Relaxed crystal structures

Pt3AgO (P4/nmm), relaxed in r2SCAN:
{"group": "P4/nmm", "origin": 2, "cell": {"a": 3.799, "c": 10.328}, "sites": [["Pt", "2c", 0.25, 0.25, 0.1127], ["Pt", "4f", 0.75, 0.25, 0.2869], ["Ag", "2c", 0.25, 0.25, 0.496], ["O", "2a", 0.75, 0.25, 0]]}

Pt3AgO (Pmmm), relaxed in r2SCAN:
{"group": "Pmmm", "cell": {"a": 5.567, "b": 5.582, "c": 19.235}, "sites": [["Pt", "2i", 0.2524, 0, 0], ["Pt", "2r", 0, 0.5, 0.0688], ["O", "8A", 0.2455, 0.2474, 0.0727], ["Ag", "8A", 0.2521, 0.2478, 0.1874], ["Pt", "2q", 0, 0, 0.2966], ["Pt", "2r", 0, 0.5, 0.296], ["Pt", "2s", 0.5, 0, 0.2961], ["Pt", "2t", 0.5, 0.5, 0.2962], ["Pt", "8A", 0.25, 0.2501, 0.3982], ["Pt", "1c", 0, 0, 0.5], ["Pt", "1d", 0.5, 0, 0.5], ["Pt", "1g", 0, 0.5, 0.5], ["Pt", "1h", 0.5, 0.5, 0.5]]}

Pt3AgO (Pm), relaxed in r2SCAN:
{"group": "Pm", "cell": {"a": 5.631, "b": 5.563, "c": 18.933, "beta": 91.13}, "sites": [["Pt", "1a", 0.25, 0, 0], ["Pt", "1a", 0.7541, 0, -0.0023], ["Pt", "1b", 0.0001, 0.5, 0.067], ["Pt", "1b", 0.0038, 0.5, 0.9316], ["O", "2c", 0.2518, 0.2538, 0.0739], ["O", "2c", 0.7468, 0.2554, 0.071], ["O", "2c", 0.2617, 0.2578, 0.9274], ["O", "2c", 0.7479, 0.2552, 0.9238], ["Pt", "2c", 0.2765, 0.2445, 0.1801], ["Pt", "2c", 0.7397, 0.2436, 0.1767], ["Ag", "1a", 0.0092, 0, 0.284], ["Ag", "1b", 0.0094, 0.5, 0.2829], ["Pt", "1a", 0.5165, 0, 0.2875], ["Pt", "1b", 0.5171, 0.5, 0.2859], ["Ag", "2c", 0.2527, 0.2505, 0.3917], ["Pt", "2c", 0.7541, 0.2502, 0.3942], ["Ag", "1a", 0.4931, 0, 0.5009], ["Ag", "1b", 0.4927, 0.5, 0.5011], ["Pt", "1a", -0.0053, 0, 0.4993], ["Pt", "1b", -0.0055, 0.5, 0.4991], ["Ag", "2c", 0.7355, 0.2501, 0.608], ["Pt", "2c", 0.2289, 0.2496, 0.607], ["Pt", "1a", -0.01, 0, 0.7156], ["Pt", "1b", -0.0073, 0.5, 0.7144], ["Pt", "1a", 0.4799, 0, 0.7118], ["Pt", "1b", 0.483, 0.5, 0.7139], ["Pt", "2c", 0.2536, 0.2431, 0.822], ["Pt", "2c", 0.737, 0.2443, 0.8173]]}

Pt3AgO (P-3), relaxed in r2SCAN:
{"group": "P-3", "cell": {"a": 5.583, "c": 33.386}, "sites": [["Ag", "2d", "1/3", "2/3", -0.0001], ["O", "2c", 0, 0, 0.0643], ["O", "2d", "1/3", "2/3", 0.063], ["O", "2d", "1/3", "2/3", 0.9368], ["Pt", "6g", 0.6706, 0.0001, 0.0917], ["O", "6g", 0.3421, -0.0013, 0.1196], ["Ag", "2c", 0, 0, 0.1896], ["Ag", "6g", 0.4968, -0.0002, 0.1895], ["Pt", "2d", "1/3", "2/3", 0.2607], ["Pt", "6g", 0.8351, 0.6678, 0.2598], ["Ag", "2d", "1/3", "2/3", 0.6712], ["Pt", "6g", 0.1663, 0.3333, 0.3295], ["Pt", "2c", 0, 0, 0.397], ["Pt", "6g", 0.4992, -0.0018, 0.398], ["Pt", "2d", "1/3", "2/3", 0.4673], ["Pt", "6g", 0.834, 0.6678, 0.4655]]}

Pt3AgO (R-3m), relaxed in r2SCAN:
{"group": "R-3m", "cell": {"a": 2.864, "c": 61.029}, "sites": [["Pt", "3a", 0, 0, 0], ["O", "6c", 0, 0, 0.0321], ["Pt", "6c", 0, 0, 0.3879], ["Ag", "6c", 0, 0, 0.2412], ["Pt", "6c", 0, 0, 0.1302], ["Pt", "3b", 0, 0, 0.5]]}

Pt3AgO (P2/m), relaxed in r2SCAN:
{"group": "P2/m", "cell": {"a": 5.64, "b": 5.635, "c": 36.857, "beta": 95.19}, "sites": [["Pt", "2m", 0.2519, 0, -0.0013], ["Pt", "2n", 0.0299, 0.5, 0.0369], ["O", "4o", 0.2863, 0.2565, 0.0359], ["O", "4o", 0.7936, 0.2386, 0.0416], ["Pt", "4o", 0.5441, 0.2568, 0.0776], ["Ag", "2m", 0.0566, 0, 0.0827], ["Pt", "2n", 0.0544, 0.5, 0.1127], ["O", "4o", 0.3062, 0.2504, 0.1138], ["O", "4o", 0.8054, 0.2557, 0.1169], ["Ag", "4o", 0.3296, 0.2487, 0.176], ["Ag", "4o", 0.825, 0.2484, 0.1767], ["Pt", "2m", 0.1119, 0, 0.2325], ["Pt", "2n", 0.1121, 0.5, 0.2326], ["Pt", "2m", 0.6106, 0, 0.2325], ["Pt", "2n", 0.6109, 0.5, 0.2327], ["Pt", "4o", 0.3916, 0.2499, 0.2853], ["Pt", "4o", 0.894, 0.2499, 0.2851], ["Pt", "2m", 0.1763, 0, 0.3386], ["Pt", "2n", 0.176, 0.5, 0.3386], ["Pt", "2m", 0.6734, 0, 0.3369], ["Pt", "2n", 0.6733, 0.5, 0.337], ["Pt", "4o", 0.4613, 0.25, 0.3913], ["Pt", "4o", 0.9525, 0.25, 0.3901], ["Ag", "2m", 0.2327, 0, 0.445], ["Ag", "2n", 0.2325, 0.5, 0.445], ["Pt", "2m", 0.738, 0, 0.4455], ["Pt", "2n", 0.7377, 0.5, 0.4455], ["Ag", "2l", 0.5, 0.2499, 0.5], ["Pt", "2k", 0, 0.25, 0.5]]}

Pt3AgO (P2/m), relaxed in r2SCAN:
{"group": "P2/m", "cell": {"a": 5.609, "b": 5.64, "c": 37.406, "beta": 96.59}, "sites": [["Pt", "2m", 0.2495, 0, -0.0003], ["Pt", "2n", 0.0294, 0.5, 0.0367], ["O", "4o", 0.2794, 0.2501, 0.0371], ["O", "4o", 0.7851, 0.2465, 0.0383], ["Pt", "4o", 0.5564, 0.2498, 0.075], ["Pt", "2m", 0.0844, 0, 0.1133], ["Pt", "2n", 0.0832, 0.5, 0.1116], ["O", "4o", 0.3384, 0.2502, 0.1137], ["O", "4o", 0.8285, 0.2501, 0.115], ["Ag", "4o", 0.2764, 0.2507, 0.1793], ["Ag", "4o", 0.7717, 0.2501, 0.1764], ["Pt", "2m", 0.0659, 0, 0.2339], ["Pt", "2n", 0.066, 0.5, 0.2337], ["Pt", "2m", 0.574, 0, 0.2331], ["Pt", "2n", 0.5742, 0.5, 0.2332], ["Pt", "4o", 0.3597, 0.25, 0.2846], ["Pt", "4o", 0.8622, 0.2504, 0.2865], ["Pt", "2m", 0.1543, 0, 0.3386], ["Pt", "2n", 0.1544, 0.5, 0.3387], ["Pt", "2m", 0.6473, 0, 0.3372], ["Pt", "2n", 0.6474, 0.5, 0.3372], ["Pt", "4o", 0.4413, 0.25, 0.3915], ["Ag", "4o", 0.9335, 0.2499, 0.3922], ["Ag", "2m", 0.2129, 0, 0.4454], ["Ag", "2n", 0.2129, 0.5, 0.4454], ["Pt", "2m", 0.7094, 0, 0.4474], ["Pt", "2n", 0.7095, 0.5, 0.4474], ["Pt", "2l", 0.5, 0.25, 0.5], ["Pt", "2k", 0, 0.2501, 0.5]]}

Pt3AgO (C2/m), relaxed in r2SCAN:
{"group": "C2/m", "cell": {"a": 146.203, "b": 2.895, "c": 5.597, "beta": 90.22}, "sites": [["Pt", "2b", 0, 0.5, 0], ["Pt", "2d", 0, 0.5, 0.5], ["O", "4i", 0.0094, 0, 0.0029], ["O", "4i", 0.0093, 0, 0.4993], ["Pt", "4i", 0.019, 0, 0.2522], ["O", "4i", 0.0287, 0, 0.0051], ["O", "4i", 0.0287, 0, 0.5031], ["Pt", "4i", 0.5381, 0, 0.0041], ["Pt", "4i", 0.538, 0, 0.5056], ["O", "4i", 0.0475, 0, 0.0085], ["O", "4i", 0.0474, 0, 0.5018], ["Pt", "4i", 0.057, 0, 0.7545], ["O", "4i", 0.0671, 0, 0.0033], ["O", "4i", 0.0668, 0, 0.5033], ["Pt", "4i", 0.5666, 0, 0.2544], ["Ag", "4i", 0.0827, 0, 0.9328], ["Ag", "4i", 0.0831, 0, 0.4364], ["Pt", "4i", 0.5969, 0, 0.1863], ["Pt", "4i", 0.5968, 0, 0.6897], ["Pt", "4i", 0.1099, 0, 0.9384], ["Pt", "4i", 0.1098, 0, 0.4395], ["Pt", "4i", 0.6228, 0, 0.1896], ["Pt", "4i", 0.6228, 0, 0.6899], ["Pt", "4i", 0.1357, 0, 0.9403], ["Pt", "4i", 0.1357, 0, 0.4424], ["Pt", "4i", 0.6485, 0, 0.1931], ["Pt", "4i", 0.6488, 0, 0.6944], ["Pt", "4i", 0.1619, 0, 0.9501], ["Pt", "4i", 0.1616, 0, 0.4425], ["Pt", "4i", 0.6753, 0, 0.1976], ["Ag", "4i", 0.6752, 0, 0.6918], ["Ag", "4i", 0.1887, 0, 0.9303], ["Pt", "4i", 0.189, 0, 0.4301], ["Ag", "4i", 0.7024, 0, 0.1664], ["Pt", "4i", 0.7024, 0, 0.6676], ["Pt", "4i", 0.216, 0, 0.9052], ["Ag", "4i", 0.216, 0, 0.4052], ["Pt", "4i", 0.7296, 0, 0.1432], ["Ag", "4i", 0.7296, 0, 0.643], ["Ag", "4i", 0.2432, 0, 0.881], ["Pt", "4i", 0.2432, 0, 0.381]]}

Pt3AgO (Pmmm), relaxed in r2SCAN:
{"group": "Pmmm", "cell": {"a": 2.796, "b": 2.927, "c": 17.931}, "sites": [["Pt", "1a", 0, 0, 0], ["Pt", "1c", 0, 0, 0.5], ["Pt", "2q", 0, 0, 0.2091], ["Pt", "2t", 0.5, 0.5, 0.1044], ["Ag", "2t", 0.5, 0.5, 0.3221], ["O", "2r", 0, 0.5, 0.4259]]}

Pt3AgO (P2/m), relaxed in r2SCAN:
{"group": "P2/m", "cell": {"a": 5.606, "b": 5.644, "c": 37.334, "beta": 94.81}, "sites": [["Pt", "2m", 0.2496, 0, 0], ["Pt", "2n", 0.0204, 0.5, 0.0366], ["O", "4o", 0.2686, 0.2484, 0.0376], ["O", "4o", 0.7734, 0.2483, 0.0376], ["Pt", "4o", 0.5418, 0.2497, 0.0751], ["Pt", "2m", 0.0627, 0, 0.1126], ["Pt", "2n", 0.0617, 0.5, 0.111], ["O", "4o", 0.3179, 0.2505, 0.1141], ["O", "4o", 0.8087, 0.2504, 0.1142], ["Ag", "2m", 0.346, 0, 0.1789], ["Ag", "2n", 0.3451, 0.5, 0.1784], ["Ag", "2m", 0.8427, 0, 0.1784], ["Ag", "2n", 0.8436, 0.5, 0.178], ["Pt", "4o", 0.1236, 0.2505, 0.2342], ["Pt", "4o", 0.6265, 0.2504, 0.2334], ["Pt", "2m", 0.4038, 0, 0.2851], ["Pt", "2n", 0.4042, 0.5, 0.2851], ["Pt", "2m", 0.9061, 0, 0.2866], ["Pt", "2n", 0.9057, 0.5, 0.2866], ["Pt", "4o", 0.1873, 0.25, 0.3389], ["Pt", "4o", 0.6812, 0.2499, 0.3373], ["Pt", "2m", 0.4638, 0, 0.3916], ["Pt", "2n", 0.4635, 0.5, 0.3917], ["Ag", "2m", 0.9558, 0, 0.3923], ["Ag", "2n", 0.9555, 0.5, 0.3923], ["Ag", "4o", 0.2242, 0.25, 0.4454], ["Pt", "4o", 0.7203, 0.25, 0.4474], ["Pt", "1c", 0, 0, 0.5], ["Pt", "1f", 0, 0.5, 0.5], ["Pt", "1g", 0.5, 0, 0.5], ["Pt", "1h", 0.5, 0.5, 0.5]]}

Pt3AgO (Pm), relaxed in r2SCAN:
{"group": "Pm", "cell": {"a": 5.615, "b": 5.647, "c": 37.322, "beta": 96.48}, "sites": [["Pt", "1a", 0.2495, 0, 0], ["Pt", "1a", 0.7508, 0, 0.0006], ["Pt", "1b", 0.0285, 0.5, 0.037], ["Pt", "1b", 0.9717, 0.5, 0.9636], ["O", "2c", 0.2781, 0.2499, 0.0375], ["O", "2c", 0.7221, 0.2499, 0.9631], ["O", "2c", 0.7842, 0.2468, 0.0385], ["O", "2c", 0.2163, 0.2469, 0.9621], ["Pt", "2c", 0.5554, 0.2499, 0.0754], ["Pt", "2c", 0.4448, 0.2499, 0.9252], ["Pt", "1a", 0.083, 0, 0.1137], ["Pt", "1a", 0.9173, 0, 0.887], ["Pt", "1b", 0.0818, 0.5, 0.1119], ["Pt", "1b", 0.9186, 0.5, 0.8888], ["O", "2c", 0.3366, 0.2503, 0.114], ["O", "2c", 0.6637, 0.2503, 0.8866], ["O", "2c", 0.8277, 0.2501, 0.1153], ["O", "2c", 0.1722, 0.2501, 0.8854], ["Ag", "2c", 0.2782, 0.2507, 0.1797], ["Ag", "2c", 0.7074, 0.2507, 0.8211], ["Ag", "2c", 0.7734, 0.2501, 0.1769], ["Ag", "2c", 0.2115, 0.2501, 0.8233], ["Pt", "1a", 0.0669, 0, 0.2344], ["Pt", "1b", 0.067, 0.5, 0.2342], ["Pt", "1a", 0.575, 0, 0.2337], ["Pt", "1b", 0.5752, 0.5, 0.2337], ["Pt", "1a", 0.9168, 0, 0.7662], ["Pt", "1b", 0.9168, 0.5, 0.7664], ["Pt", "1a", 0.4127, 0, 0.7669], ["Pt", "1b", 0.4125, 0.5, 0.7668], ["Pt", "2c", 0.3601, 0.25, 0.2851], ["Pt", "2c", 0.8623, 0.2504, 0.287], ["Pt", "2c", 0.6257, 0.25, 0.7145], ["Pt", "2c", 0.1244, 0.2504, 0.7143], ["Pt", "1a", 0.1549, 0, 0.339], ["Pt", "1b", 0.1551, 0.5, 0.339], ["Pt", "1a", 0.6462, 0, 0.3378], ["Pt", "1b", 0.6463, 0.5, 0.3377], ["Pt", "1a", 0.8336, 0, 0.6615], ["Pt", "1b", 0.8334, 0.5, 0.6614], ["Pt", "1a", 0.3373, 0, 0.663], ["Pt", "1b", 0.3373, 0.5, 0.663], ["Pt", "2c", 0.4405, 0.25, 0.3927], ["Ag", "2c", 0.934, 0.2499, 0.3923], ["Pt", "2c", 0.5413, 0.25, 0.6091], ["Pt", "2c", 0.0494, 0.25, 0.6104], ["Ag", "1a", 0.2114, 0, 0.4465], ["Ag", "1b", 0.2113, 0.5, 0.4465], ["Pt", "1a", 0.7108, 0, 0.4475], ["Pt", "1b", 0.7107, 0.5, 0.4475], ["Ag", "1a", 0.7616, 0, 0.5558], ["Ag", "1b", 0.7618, 0.5, 0.5558], ["Pt", "1a", 0.2551, 0, 0.5555], ["Pt", "1b", 0.2554, 0.5, 0.5555], ["Ag", "2c", 0.4844, 0.2499, 0.5018], ["Pt", "2c", 0.9852, 0.25, 0.5007]]}

Pt3O4 (Cmmm), relaxed in r2SCAN:
{"group": "Cmmm", "cell": {"a": 10.893, "b": 5.507, "c": 3.061}, "sites": [["Pt", "2a", 0, 0, 0], ["Pt", "4f", 0.25, 0.25, 0.5], ["O", "8p", 0.1314, 0.2477, 0]]}

Pt3AgO (C2/m), relaxed in r2SCAN:
{"group": "C2/m", "cell": {"a": 146.404, "b": 2.894, "c": 5.59, "beta": 92.55}, "sites": [["Pt", "4i", 0.5, 0, 0.247], ["O", "4i", 0.0094, 0, 0.2614], ["O", "4i", 0.0093, 0, 0.7597], ["Pt", "4i", 0.019, 0, 0.0208], ["O", "4i", 0.0287, 0, 0.281], ["O", "4i", 0.0286, 0, 0.7802], ["Pt", "4i", 0.5381, 0, 0.2872], ["Pt", "4i", 0.5379, 0, 0.7942], ["O", "4i", 0.0475, 0, 0.3063], ["O", "4i", 0.0474, 0, 0.7949], ["Pt", "4i", 0.0569, 0, 0.0593], ["O", "4i", 0.067, 0, 0.3182], ["O", "4i", 0.0667, 0, 0.8183], ["Pt", "4i", 0.5666, 0, 0.5693], ["Ag", "4i", 0.0826, 0, 0.2547], ["Ag", "4i", 0.0831, 0, 0.7588], ["Pt", "4i", 0.5968, 0, 0.5235], ["Pt", "4i", 0.5967, 0, 0.0272], ["Pt", "4i", 0.1098, 0, 0.2897], ["Pt", "4i", 0.1097, 0, 0.7908], ["Pt", "4i", 0.6227, 0, 0.5549], ["Pt", "4i", 0.6228, 0, 0.0553], ["Pt", "4i", 0.1357, 0, 0.3195], ["Pt", "4i", 0.1356, 0, 0.8215], ["Pt", "4i", 0.6484, 0, 0.586], ["Pt", "4i", 0.6488, 0, 0.0877], ["Pt", "4i", 0.1618, 0, 0.3572], ["Pt", "4i", 0.1616, 0, 0.8496], ["Pt", "4i", 0.6752, 0, 0.6192], ["Ag", "4i", 0.6752, 0, 0.1134], ["Ag", "4i", 0.1887, 0, 0.3661], ["Pt", "4i", 0.1889, 0, 0.8662], ["Ag", "4i", 0.7024, 0, 0.6166], ["Pt", "4i", 0.7024, 0, 0.1178], ["Pt", "4i", 0.216, 0, 0.3697], ["Ag", "4i", 0.216, 0, 0.8696], ["Pt", "4i", 0.7296, 0, 0.6219], ["Ag", "4i", 0.7296, 0, 0.1217], ["Ag", "4i", 0.2432, 0, 0.3739], ["Pt", "4i", 0.2432, 0, 0.8739]]}

Pt3AgO (P21/c), relaxed in r2SCAN:
{"group": "P2_1/c", "cell": {"a": 52.634, "b": 3.977, "c": 5.579, "beta": 93.01}, "sites": [["Pt", "4e", 0.0132, 0.25, 0.1316], ["Pt", "4e", 0.0396, 0.75, 0.3947], ["Pt", "4e", 0.0658, 0.25, 0.1577], ["Pt", "4e", 0.0923, 0.75, 0.4209], ["Pt", "4e", 0.1186, 0.25, 0.1839], ["Pt", "4e", 0.1449, 0.7501, 0.447], ["Pt", "4e", 0.1715, 0.25, 0.2102], ["Pt", "4e", 0.198, 0.7504, 0.4734], ["Pt", "4e", 0.2243, 0.25, 0.2365], ["Pt", "4e", 0.3268, 0.5311, 0.0379], ["Pt", "4e", 0.3686, 0.0001, 0.0588], ["Pt", "4e", 0.4105, 0.0317, 0.5797], ["Ag", "4e", 0.2521, 0.7492, 0.5003], ["Ag", "4e", 0.2805, 0.2501, 0.7643], ["Ag", "4e", 0.4565, 0.7504, 0.353], ["Ag", "4e", 0.4864, 0.2485, 0.1182], ["O", "4e", 0.3063, 0.75, 0.2778], ["O", "4e", 0.3475, 0.25, 0.2982], ["O", "4e", 0.3898, 0.7499, 0.8193], ["O", "4e", 0.431, 0.2496, 0.84]]}

AgPt2O2 (Imma), relaxed in r2SCAN:
{"group": "Imma", "cell": {"a": 11.057, "b": 5.516, "c": 4.749}, "sites": [["Pt", "4a", 0, 0, 0], ["Pt", "4c", 0.25, 0.25, 0.25], ["O", "8f", 0.179, 0, 0], ["Ag", "4e", 0, 0.25, 0.5017]]}
